Relaxed crystal structures

Dy2CBr2 (R-3m), relaxed in optB86b-vdW:
{"group": "R-3m", "cell": {"a": 3.733, "c": 29.109}, "sites": [["Dy", "6c", 0, 0, 0.379], ["C", "3a", 0, 0, 0], ["Br", "6c", 0, 0, 0.2214]]}

Lu2CI2 (R-3m), relaxed in optB86b-vdW:
{"group": "R-3m", "cell": {"a": 3.755, "c": 30.848}, "sites": [["Lu", "6c", 0, 0, 0.3739], ["C", "3a", 0, 0, 0], ["I", "6c", 0, 0, 0.2238]]}

MgB2C2 (R-3m), relaxed in optB86b-vdW:
{"group": "R-3m", "cell": {"a": 2.775, "c": 19.901}, "sites": [["Mg", "3a", 0, 0, 0], ["B", "6c", 0, 0, 0.4259], ["C", "6c", 0, 0, 0.2479]]}

Al2CCl2 (R-3m), relaxed in optB86b-vdW:
{"group": "R-3m", "cell": {"a": 3.279, "c": 27.456}, "sites": [["Al", "6c", 0, 0, 0.2971], ["C", "3a", 0, 0, 0], ["Cl", "6c", 0, 0, 0.2218]]}

Nb2CCl2 (R-3m), relaxed in optB86b-vdW:
{"group": "R-3m", "cell": {"a": 3.15, "c": 27.845}, "sites": [["Nb", "6c", 0, 0, 0.3795], ["C", "3a", 0, 0, 0], ["Cl", "6c", 0, 0, 0.1108]]}

Nb2CCl2 (R-3m), relaxed in optB86b-vdW:
{"group": "R-3m", "cell": {"a": 3.306, "c": 26.478}, "sites": [["Nb", "6c", 0, 0, 0.3742], ["C", "3a", 0, 0, 0], ["Cl", "6c", 0, 0, 0.2248]]}

Mo2CCl2 (R-3m), relaxed in optB86b-vdW:
{"group": "R-3m", "cell": {"a": 3.347, "c": 25.308}, "sites": [["Mo", "6c", 0, 0, 0.3701], ["C", "3a", 0, 0, 0], ["Cl", "6c", 0, 0, 0.227]]}

Y2GeI2 (R-3m), relaxed in optB86b-vdW:
{"group": "R-3m", "cell": {"a": 4.195, "c": 31.498}, "sites": [["Y", "6c", 0, 0, 0.3827], ["Ge", "3a", 0, 0, 0], ["I", "6c", 0, 0, 0.2205]]}
